Relaxed surfaces of Ca2SnO4 (Pbam)

Miller indices refer to the conventional cell with roughly a = 5.8 Å, b = 9.7 Å, c = 3.3 Å. A slab's termination, or an adsorbate's site, needn't be the most stable one. Unless it was free, the lattice is the bulk crystal's, which may come from another functional.

A (010) slab (4 Ca, 8 O and 2 Sn atoms), relaxed in r2SCAN:
14
Lattice="3.266 0 0 0 5.7433 0 0 0 23.6236" pbc="T T F"
O 1.633 1.017 7.601
Ca 0 2.37 7.856
O 0 4.4 8.89
Sn 1.633 5.716 9.324
O 0 1.267 9.931
Ca 0 3.269 11.228
O 1.633 4.933 11.202
Ca 0 0.398 12.396
O 1.633 2.061 12.421
O 0 4.138 13.693
Sn 1.633 2.844 14.3
O 0 1.529 14.733
Ca 0 5.241 15.768
O 1.633 3.889 16.023

A (010) slab with H added as an adsorbate (8 Ca, 1 H, 16 O and 4 Sn atoms, net moment 1 μB), relaxed in r2SCAN with the first 18 atoms held:
29
Lattice="-6.5321 0 0 -3.266 -5.7433 0 0 0 23.6236" pbc="T T F"
O -8.165 -4.726 6.351
O -4.899 -4.726 6.351
Ca -6.532 -3.374 6.606
Ca -3.266 -3.374 6.606
O -6.532 -1.343 7.64
O -3.266 -1.343 7.64
Sn -4.899 -0.028 8.074
Sn -1.633 -0.028 8.074
O -6.532 -4.476 8.681
O -3.266 -4.476 8.681
Ca -6.532 -2.474 9.978
Ca -3.266 -2.474 9.978
O -4.899 -0.811 9.952
O -1.633 -0.811 9.952
Ca -6.532 -5.346 11.146
Ca -3.266 -5.346 11.146
O -8.165 -3.682 11.171
O -4.899 -3.682 11.171
O -6.534 -1.59 12.48
O -3.264 -1.59 12.48
Sn -8.165 -2.944 13.034
Sn -4.899 -2.896 13.07
O -6.491 -4.255 13.461
O -3.306 -4.255 13.461
Ca -6.567 -0.468 14.596
Ca -3.23 -0.468 14.597
O -4.898 -1.827 14.781
O -1.632 -0.458 16.102
H -1.634 -0.835 16.981

A (010) slab with H added as an adsorbate (8 Ca, 1 H, 16 O and 4 Sn atoms, net moment 0.8 μB), relaxed in r2SCAN with the first 18 atoms held:
29
Lattice="-6.5321 0 0 -3.266 -5.7433 0 0 0 23.6236" pbc="T T F"
O -8.165 -4.726 6.351
O -4.899 -4.726 6.351
Ca -6.532 -3.374 6.606
Ca -3.266 -3.374 6.606
O -6.532 -1.343 7.64
O -3.266 -1.343 7.64
Sn -4.899 -0.028 8.074
Sn -1.633 -0.028 8.074
O -6.532 -4.476 8.681
O -3.266 -4.476 8.681
Ca -6.532 -2.474 9.978
Ca -3.266 -2.474 9.978
O -4.899 -0.811 9.952
O -1.633 -0.811 9.952
Ca -6.532 -5.346 11.146
Ca -3.266 -5.346 11.146
O -8.165 -3.682 11.171
O -4.899 -3.682 11.171
O -6.598 -1.579 12.548
O -3.199 -1.579 12.548
Sn -8.165 -2.924 13.021
Sn -4.898 -2.884 13.078
O -6.544 -4.195 13.5
O -3.254 -4.196 13.5
Ca -6.509 -0.406 14.631
Ca -3.289 -0.405 14.631
O -4.898 -1.804 14.775
O -1.633 -1.949 14.968
H -1.635 -2.617 15.67

A (010) slab (8 Ca, 16 O and 4 Sn atoms), relaxed in r2SCAN with the first 18 atoms held:
28
Lattice="-6.5321 0 0 -3.266 -5.7433 0 0 0 23.6236" pbc="T T F"
O -8.165 -4.726 6.351
O -4.899 -4.726 6.351
Ca -6.532 -3.374 6.606
Ca -3.266 -3.374 6.606
O -6.532 -1.343 7.64
O -3.266 -1.343 7.64
Sn -4.899 -0.028 8.074
Sn -1.633 -0.028 8.074
O -6.532 -4.476 8.681
O -3.266 -4.476 8.681
Ca -6.532 -2.474 9.978
Ca -3.266 -2.474 9.978
O -4.899 -0.811 9.952
O -1.633 -0.811 9.952
Ca -6.532 -5.346 11.146
Ca -3.266 -5.346 11.146
O -8.165 -3.682 11.171
O -4.899 -3.682 11.171
O -6.532 -1.605 12.443
O -3.266 -1.605 12.444
Sn -8.165 -2.9 13.05
Sn -4.899 -2.899 13.05
O -6.532 -4.215 13.483
O -3.266 -4.215 13.483
Ca -6.532 -0.502 14.517
Ca -3.266 -0.502 14.518
O -4.898 -1.855 14.773
O -1.632 -1.855 14.773

A (010) slab (8 Ca, 16 O and 4 Sn atoms), relaxed in HSE06+D4 with the first 18 atoms held:
28
Lattice="-6.5321 0 0 -3.266 -5.7433 0 0 0 23.6236" pbc="T T F"
O -8.165 -4.726 6.351
O -4.899 -4.726 6.351
Ca -6.532 -3.374 6.606
Ca -3.266 -3.374 6.606
O -6.532 -1.343 7.64
O -3.266 -1.343 7.64
Sn -4.899 -0.028 8.074
Sn -1.633 -0.028 8.074
O -6.532 -4.476 8.681
O -3.266 -4.476 8.681
Ca -6.532 -2.474 9.978
Ca -3.266 -2.474 9.978
O -4.899 -0.811 9.952
O -1.633 -0.811 9.952
Ca -6.532 -5.346 11.146
Ca -3.266 -5.346 11.146
O -8.165 -3.682 11.171
O -4.899 -3.682 11.171
O -6.532 -1.61 12.427
O -3.266 -1.61 12.427
Sn -8.165 -2.897 13.035
Sn -4.899 -2.897 13.035
O -6.532 -4.205 13.469
O -3.266 -4.205 13.469
Ca -6.532 -0.499 14.479
Ca -3.266 -0.499 14.479
O -4.899 -1.84 14.74
O -1.633 -1.84 14.74

A (010) slab with H added as an adsorbate (8 Ca, 1 H, 16 O and 4 Sn atoms, net moment 1 μB), relaxed in HSE06+D4 with the first 18 atoms held:
29
Lattice="-6.5321 0 0 -3.266 -5.7433 0 0 0 23.6236" pbc="T T F"
O -8.165 -4.726 6.351
O -4.899 -4.726 6.351
Ca -6.532 -3.374 6.606
Ca -3.266 -3.374 6.606
O -6.532 -1.343 7.64
O -3.266 -1.343 7.64
Sn -4.899 -0.028 8.074
Sn -1.633 -0.028 8.074
O -6.532 -4.476 8.681
O -3.266 -4.476 8.681
Ca -6.532 -2.474 9.978
Ca -3.266 -2.474 9.978
O -4.899 -0.811 9.952
O -1.633 -0.811 9.952
Ca -6.532 -5.346 11.146
Ca -3.266 -5.346 11.146
O -8.165 -3.682 11.171
O -4.899 -3.682 11.171
O -6.536 -1.593 12.47
O -3.262 -1.593 12.47
Sn -8.165 -2.942 13.017
Sn -4.899 -2.893 13.056
O -6.494 -4.243 13.448
O -3.304 -4.243 13.448
Ca -6.564 -0.46 14.562
Ca -3.234 -0.46 14.562
O -4.899 -1.814 14.75
O -1.633 -0.449 16.053
H -1.634 -0.832 16.926
